Relaxed structures: IrLu on amorphous HfO2

The learned potential PET-MAD made the oxide and the electrode by melting and quenching. DFT then relaxed the atoms toward forces of 0.1 eV/Å.

A periodic stack of oxide and electrode (Hf42Ir28Lu27O84), relaxed in r2SCAN:
181
Lattice="10.5 0 0 0 10.5 0 0 0 25.8619" pbc="T T T"
O 9.572 0.589 0.013
Hf 2.782 2.044 0.007
O 6.279 5.024 0.116
O 8.485 3.536 0.516
Hf 6.469 3.012 0.625
Hf 5.282 10.464 0.581
O 4.279 8.728 0.656
Hf 5.736 7.1 1.021
O 9.754 8.581 1.001
O 4.683 1.996 1.12
O 3.889 6.076 1.053
O 9.751 5.645 1.177
O 1.827 8.637 1.245
O 6.893 9.12 1.153
Hf 0.469 10.322 1.351
Hf 10.463 3.704 1.541
O 2.119 3.217 1.677
O 2.504 0.59 1.752
Hf 0.662 7.057 1.996
O 0.014 1.782 2.295
O 5.502 4.085 2.324
O 7.148 6.422 2.433
O 7.164 2.328 2.537
Hf 3.551 4.675 2.516
Hf 8.294 8.348 2.582
O 5.086 10.478 2.554
O 8.986 10.29 2.653
O 4.98 7.89 2.835
O 1.07 5.073 2.93
Hf 3.369 9.23 2.906
O 2.21 7.453 3.4
O 9.851 7.476 3.445
Hf 2.017 1.691 3.472
Hf 5.314 1.8 3.473
O 9.074 3.811 3.502
Hf 7.128 4.527 3.538
Hf 8.758 1.454 3.642
O 1.141 10.113 3.638
O 3.583 2.969 3.755
O 4.14 5.763 4.026
O 7.211 8.655 4.239
O 3.527 0.528 4.317
O 6.909 0.853 4.471
O 0.695 2.577 4.724
Hf 0.28 4.473 4.75
Hf 5.623 7.275 4.657
O 6.063 3.395 4.87
O 7.06 5.838 5.046
O 3.979 8.61 5.128
Hf 2.707 6.859 5.308
O 9.244 0.423 5.353
Hf 0.401 9.605 5.476
Hf 7.418 9.915 5.829
O 1.806 5.141 5.875
O 1.135 7.838 5.992
O 9.652 5.383 6.101
O 4.425 6.154 6.392
Hf 3.902 10.448 6.408
O 1.673 0.148 6.52
Hf 4.86 3.916 6.46
O 6.486 8.001 6.478
Hf 8.247 6.758 6.58
O 9.113 8.706 6.612
O 4.101 2.057 6.753
O 5.931 0.165 6.873
Lu 0.657 5.786 7.823
Lu 5.278 7.137 8.118
Lu 1.811 0.846 8.679
Lu 5.315 1.47 8.726
Ir 6.025 4.329 8.697
Lu 9.63 8.689 8.801
Ir 3.809 9.431 8.876
Ir 8.034 6.418 9.08
Lu 8.736 3.712 9.43
Ir 0.939 3.595 9.556
Ir 1.786 7.818 9.564
Lu 3.312 4.911 9.862
Ir 3.414 2.34 10.674
Ir 4.1 7.443 10.675
Ir 6.2 6.006 10.897
Lu 10.12 6.351 10.947
Lu 6.888 8.66 10.969
Ir 0.513 9.254 11.125
Ir 1.209 1.1 11.396
Ir 5.992 0.708 11.537
Lu 6.049 3.407 11.503
Lu 3.543 9.986 11.607
Lu 8.742 1.04 11.977
Lu 1 3.667 12.243
Ir 8.687 3.879 12.238
Ir 3.76 4.751 12.626
Lu 2.265 7.206 12.747
Ir 9.15 8.669 12.74
Ir 5.167 7.234 13.112
Lu 7.804 6.375 13.299
Lu 3.917 1.999 13.419
Ir 10.496 5.819 13.843
Lu 0.952 10.292 13.879
Ir 6.783 2.064 13.954
Lu 6.452 9.609 13.992
Ir 3.549 9.611 14.499
Lu 5.517 4.7 14.762
Lu 9.194 3.328 14.932
Lu 2.323 4.783 15.088
Ir 1.554 7.46 15.396
Ir 2.426 1.503 15.572
Ir 4.142 7.376 15.554
Lu 9.218 8.471 15.562
Ir 5.107 0.875 15.764
Ir 6.718 6.867 15.806
Ir 7.834 0.551 16.02
Ir 10.337 0.767 16.201
Ir 6.691 2.986 16.475
Ir 0.858 3.041 16.911
Ir 7.963 5.133 17.034
Lu 2.333 9.757 17.023
Lu 0.147 5.711 17.144
Lu 6.149 9.1 17.419
Lu 4.082 2.644 17.514
Lu 8.67 2.191 18.184
O 2.743 0.581 18.783
O 10.477 6.492 19.117
O 7.402 7.896 19.131
Hf 1.268 2.071 19.31
Hf 8.386 6.121 19.398
O 5.379 9.703 19.453
O 4.469 2.503 19.785
O 7.387 2.13 19.938
O 9.958 1.693 19.961
O 1.88 3.809 20.195
Hf 4.07 0.484 20.335
O 7.125 5.017 20.677
Hf 1.085 5.766 20.688
O 2.94 6.534 20.673
Hf 6.033 3.415 20.759
Hf 6.848 8.934 20.759
O 8.831 9.836 20.922
O 9.592 5.211 21.035
O 2.188 1.384 21.138
Hf 8.519 1.304 21.431
O 3.221 9.547 21.537
O 6.551 0.251 21.719
Hf 2.818 3.142 21.923
O 0.802 7.449 21.937
O 8.036 7.635 21.895
O 5.443 7.891 22.056
O 4.614 4.181 22.246
Hf 3.39 7.626 22.189
Hf 9.865 8.746 22.301
O 4.333 1.388 22.353
O 7.114 2.789 22.357
Hf 8.56 4.449 22.477
O 1.492 4.617 22.483
O 9.667 2.724 22.628
O 0.473 10.419 22.935
Hf 2.624 0.207 23.19
O 8.395 0.733 23.588
Hf 6.139 1.134 23.581
O 1.978 2.161 23.608
O 7.094 5.485 23.587
Hf 6.855 7.606 23.623
O 3.068 6.18 23.775
O 2.727 8.784 23.928
O 8.941 8.52 24.027
O 9.697 5.17 24.083
Hf 10.347 1.473 24.176
Hf 4.932 4.87 24.215
O 6.367 9.547 24.328
Hf 1.388 4.874 24.431
O 5.764 2.995 24.532
O 5.123 6.99 24.75
O 4.103 0.68 24.801
O 3.237 3.937 25.02
O 1.428 0.563 25.376
O 0.58 3.223 25.478
Hf 3.007 7.528 25.466
Hf 8.194 9.714 25.453
Hf 8.366 5.447 25.593
O 7.536 7.277 25.618
O 6.872 1.034 25.733
O 1.386 6.339 25.835

A periodic stack of oxide and electrode (Hf42Ir28Lu27O84), relaxed in r2SCAN:
181
Lattice="10.5 0 0 0 10.5 0 0 0 25.4464" pbc="T T T"
Hf 1.177 3.67 0.027
O 3.128 4.354 0.002
O 4.687 9.255 0.097
O 5.639 3.728 0.221
O 7.344 9.01 0.232
O 0.143 1.893 0.337
O 9.531 7.359 0.279
O 7.497 5.675 0.388
Hf 1.3 0.112 0.699
Hf 4.643 5.585 0.72
O 9.716 10.136 0.736
Hf 1.065 6.998 0.91
O 3.17 7.04 0.901
Hf 7.577 3.71 1.044
O 5.452 1.079 1.187
Hf 3.945 2.594 1.251
Hf 7.645 7.414 1.306
O 1.992 2.951 1.881
O 5.721 7.013 1.997
Hf 4.218 8.619 1.968
O 2.7 9.869 2.026
O 7.543 2.104 2.347
O 4.408 4.351 2.341
O 0.81 5.507 2.257
Hf 9.288 0.866 2.419
O 0.654 8.082 2.604
O 0.661 0.354 2.788
O 9.755 2.903 2.831
O 7.317 4.649 2.886
O 7.828 10.004 2.928
O 8.42 7.052 3.068
Hf 6.075 1.01 3.232
O 4.276 1.988 3.178
O 5.276 9.669 3.218
Hf 1.031 3.576 3.612
O 3.438 7.955 3.845
Hf 10.275 6.708 3.889
Hf 1.658 9.479 3.931
Hf 6.773 6.259 4.218
Hf 8.354 3.468 4.323
Hf 4.463 3.69 4.316
O 10.089 4.804 4.447
O 9.055 0.949 4.492
O 2.593 4.592 4.525
O 6.335 2.715 4.691
O 4.949 5.631 4.735
O 3.181 10.471 4.694
Hf 8.088 9.544 4.932
O 6.558 8.111 5.009
O 1.165 2.19 5.069
O 1.281 7.427 5.138
Hf 3.055 6.467 5.208
O 9.382 8.054 5.178
O 6.358 0.198 5.282
Hf 4.748 9.214 5.258
O 7.678 5.15 5.478
O 0.946 10.144 5.834
O 3.968 2.596 5.979
O 8.992 2.995 6.167
Hf 10.089 1.359 6.298
O 4.006 7.699 6.431
Hf 2.625 1.118 6.464
Hf 5.745 1.691 6.683
O 8.88 10.164 6.772
O 4.317 10.462 6.779
Lu 0.082 8.404 7.031
Lu 8.197 4.525 7.613
O 1.043 1.706 7.669
Lu 3.881 7.117 8.534
Ir 0.023 5.62 8.701
Lu 7.766 10.197 8.653
Ir 4.702 0.573 8.77
Ir 6.898 2.307 8.878
Ir 6.901 6.943 9.101
Ir 9.212 7.71 9.434
Lu 0.743 2.862 9.514
Lu 4.442 3.339 9.456
Ir 1.301 7.915 9.502
Ir 2.316 5.21 9.746
Ir 5.34 8.722 10.124
Ir 10.152 9.998 10.149
Lu 2.788 10.082 10.469
Lu 8.813 5.277 10.927
Ir 5.707 0.771 11.06
Lu 5.514 5.929 11.191
Lu 8.341 1.802 11.359
Ir 3.016 7.219 11.466
Lu 7.695 9.029 11.533
Ir 0.679 0.964 11.876
Ir 5.739 3.21 12.026
Ir 0.943 5.506 11.988
Lu 0.235 8.189 12.232
Lu 2.983 3.909 12.441
Ir 10.405 3.266 12.659
Lu 4.929 8.659 12.93
Ir 7.489 6.809 13.012
Ir 2.348 9.726 13.194
Ir 7.864 3.917 13.29
Lu 4.364 1.209 13.506
Ir 7.081 0.383 13.56
Ir 1.63 1.823 14.173
Lu 2.364 6.826 14.207
Lu 9.677 5.783 14.34
Lu 9.739 0.46 14.411
Lu 5.692 5.415 14.454
Ir 3.809 3.406 15.039
Lu 7.431 8.556 15.104
Ir 0.033 8.292 15.199
Ir 9.843 3.096 15.316
Lu 6.872 2.478 15.367
Ir 4.473 7.996 15.605
Lu 2.337 9.955 15.839
Ir 7.863 4.955 16.294
Lu 1.683 2.582 16.843
Ir 0.61 5.037 16.797
Lu 3.797 5.33 16.981
Ir 6.239 6.65 17.176
Ir 1.826 7.519 17.213
Lu 9.363 7.083 17.651
O 1.882 0.562 17.944
Lu 8.96 3.359 18.11
Lu 4.322 8.458 18.243
O 9.559 9.254 18.498
O 4.482 2.053 18.737
Hf 1.123 9.269 18.794
O 7.789 1.586 18.968
O 3.708 5.266 19.148
Hf 1.51 5.654 19.088
O 1.549 2.873 19.474
Hf 2.884 1.389 19.632
Hf 5.604 5.884 19.611
O 10.102 6.39 19.639
O 6.649 4.012 19.819
Hf 8.456 10.251 19.819
O 3.119 9.789 19.872
Hf 6.049 2.013 19.958
O 9.545 3.69 20.199
O 5.044 7.878 20.275
O 6.313 10.448 20.303
O 0.807 8.45 20.683
O 10.019 0.405 20.848
O 8.219 8.678 20.971
O 7.351 6.165 21.086
O 4.289 1.285 21.247
Hf 4.725 9.627 21.221
Hf 0.621 3.14 21.337
O 1.752 4.836 21.261
Hf 9.525 7.283 21.321
Hf 8.037 4.22 21.413
O 1.771 1.384 21.624
O 4.762 5.635 21.803
O 6.842 2.536 21.867
Hf 0.85 9.922 22.046
O 9.582 5.471 22.385
O 9.457 2.804 22.611
Hf 3.065 5.09 22.709
Hf 6.213 6.802 22.735
O 5.244 8.624 22.921
O 2.909 9.869 22.854
O 10.33 8.34 22.951
O 4.17 3.36 23.11
Hf 3.153 1.588 23.174
O 2.529 6.852 23.311
O 7.195 4.73 23.365
O 1.619 3.233 23.464
Hf 6.052 3.022 23.618
O 8 7.365 23.604
O 8.001 0.078 23.789
O 0.135 0.212 23.819
O 5.127 1.098 23.752
Hf 9.284 1.73 24.208
Hf 3.474 8.302 24.17
Hf 9.093 5.696 24.319
O 5.011 6.494 24.401
Hf 9.182 9.087 24.446
O 0.617 5.554 24.929
O 7.379 2.079 25.02
Hf 6.241 0.098 25.055
O 1.631 8.81 25.233
O 2.762 1.413 25.25
O 9.25 3.822 25.268

A periodic stack of oxide and electrode (Hf42Ir28Lu27O84), relaxed in r2SCAN:
181
Lattice="10.5 0 0 0 10.5 0 0 0 25.9765" pbc="T T T"
Hf 5.744 1.642 0.037
Hf 3.276 9.048 0.095
Hf 8.49 9.386 0.244
Hf 5.683 6.653 0.543
O 1.871 0.087 0.601
O 9.988 8.102 0.597
O 4.379 0.269 0.797
O 2.205 2.641 1.114
O 4.959 3.095 1.09
O 2.096 5.288 1.136
O 7.38 5.592 1.119
O 6.955 8.367 1.121
O 9.972 5.077 1.185
O 7.081 0.57 1.255
O 1.914 7.902 1.337
O 10.127 2.302 1.534
O 4.382 7.987 1.585
O 9.448 10.163 1.943
O 4.807 5.52 2.091
Hf 0.876 3.868 2.344
Hf 3.026 1.005 2.363
Hf 8.545 1.436 2.614
O 7.468 3.179 2.591
Hf 0.293 8.698 2.58
Hf 3.064 6.638 2.681
Hf 6.145 9.496 2.696
Hf 8.546 5.539 2.85
Hf 5.582 3.843 3.038
O 9.112 7.4 3.173
O 1.692 10.201 3.159
O 4.015 2.542 3.377
O 4.522 10.388 3.47
O 1.452 2.289 3.662
O 2.272 4.819 3.729
O 1.308 7.216 3.675
O 10.115 4.678 3.766
O 7.373 0.102 3.864
O 6.887 5.403 3.982
O 6.632 8.101 4.09
O 4.019 7.092 4.294
O 9.405 1.555 4.458
O 10.228 9.361 4.544
Hf 0.714 0.632 4.789
Hf 2.901 3.232 4.953
O 6.014 1.991 5.147
O 4.78 4.427 5.061
Hf 8.57 8.19 5.117
Hf 0.89 5.953 5.193
Hf 5.66 6.574 5.171
O 2.79 1.047 5.469
Hf 4.641 0.196 5.634
Hf 7.683 1.066 5.876
O 9.736 6.747 5.856
O 1.182 4.054 6.111
O 4.776 8.789 6.23
O 7.204 7.149 6.479
O 8.284 9.699 6.467
O 2.186 6.538 6.631
O 0.331 1.039 6.757
O 3.434 3.126 6.948
Hf 5.447 3.173 6.886
O 8.409 2.608 7.045
Hf 10.4 2.945 7.26
Lu 3.262 8.13 7.662
Lu 6.612 8.904 7.784
Lu 2.68 4.941 7.986
Ir 5.644 0.908 8.085
Lu 7.83 5.956 8.377
Lu 2.905 1.369 8.606
Lu 10.332 0.067 8.739
Ir 5.638 4.418 9.07
Lu 7.714 2.449 9.286
Ir 5.005 6.899 9.399
Ir 0.527 2.829 9.65
Ir 2.039 9.393 9.767
Ir 1.064 5.345 10.167
Ir 7.491 7.858 10.321
Ir 5.07 1.935 10.418
Ir 9.127 4.554 10.616
Ir 2.855 6.923 10.66
Lu 4.9 9.496 10.748
Lu 10.335 7.868 10.771
Ir 8.401 10.222 10.772
Lu 3.383 3.947 10.921
Ir 9.378 1.945 11.494
Lu 1.422 0.738 11.664
Lu 6.641 5.282 11.866
Ir 2.714 8.85 12.404
Ir 3.97 0.984 12.626
Ir 9.147 6.388 12.7
Lu 6.767 1.475 12.787
Lu 0.568 4.564 12.871
Ir 4.769 3.457 13.135
Lu 7.862 8.655 13.2
Ir 8.551 3.579 13.298
Lu 3.679 6.28 13.493
Lu 0.731 7.951 14.171
Lu 9.997 1.05 14.445
Lu 4.765 9.38 14.372
Ir 2.22 0.126 14.625
Ir 6.282 6.937 14.896
Lu 2.728 2.834 14.99
Ir 5.873 4.447 15.15
Ir 5.263 1.612 15.358
Ir 1.671 5.488 15.401
Lu 8.693 5.825 15.369
Ir 7.331 10.45 15.37
Ir 10.435 3.579 15.507
Ir 7.844 2.457 15.637
Ir 2.911 8.138 16
Ir 9.188 8.755 16.043
Lu 4.22 5.915 16.735
Ir 0.82 9.861 16.748
Lu 6.782 8.35 17.149
Lu 3.688 0.19 17.19
Lu 0.732 7.125 17.381
Lu 6.138 3.031 17.64
Lu 9.95 1.816 17.705
O 4.54 1.964 19.099
Hf 1.32 9.72 19.212
O 3.476 9.687 19.34
O 1.332 1.466 19.4
O 0.898 7.621 19.555
O 6.592 8.515 19.57
O 7.174 0.717 19.665
O 3.048 4.464 19.841
O 9.516 2.571 19.885
O 6.727 3.463 19.859
O 8.829 5.529 19.917
O 9.863 10.172 20.003
Hf 2.863 2.553 20.11
Hf 6.942 6.541 20.191
O 4.849 6.718 20.188
Hf 4.683 8.761 20.583
Hf 5.888 1.778 20.708
Hf 8.021 9.772 20.667
Hf 8.375 3.859 21.011
Hf 10.344 6.671 20.983
Hf 10.483 1.308 21.192
O 8.477 7.688 21.198
Hf 3.332 5.835 21.254
O 1.627 10.434 21.483
O 5.739 10.208 21.646
O 4.029 1.893 21.653
O 1.369 5.508 21.754
O 3.19 7.979 21.818
O 1.584 2.674 21.943
O 6.939 5.349 21.925
O 8.684 0.396 22.229
O 6.861 2.722 22.419
O 9.57 2.729 22.433
O 9.459 5.26 22.419
O 6.252 7.812 22.429
O 0.156 7.963 22.506
O 4.222 4.763 22.562
Hf 1.741 9.027 22.961
Hf 0.6 4.132 23.205
Hf 8.096 6.905 23.215
Hf 2.936 1.458 23.322
Hf 5.823 4.277 23.603
Hf 5.815 9.286 23.687
Hf 8.316 1.734 23.839
O 1.214 0.395 23.94
O 3.737 10.106 23.86
O 6.626 0.537 24.41
O 7.792 8.556 24.39
O 4.432 2.563 24.47
O 7.081 5.676 24.483
O 1.883 2.73 24.565
O 1.673 5.174 24.614
O 9.798 3.239 24.798
O 9.583 6.194 24.766
O 1.952 8.047 24.791
O 7.159 3.089 25.078
O 4.957 8.142 25.122
O 9.304 0.597 25.244
O 4.716 5.21 25.284
Hf 8.579 4.694 25.663
Hf 0.66 1.462 25.773
Hf 3.157 3.978 25.76
Hf 0.842 6.64 25.863
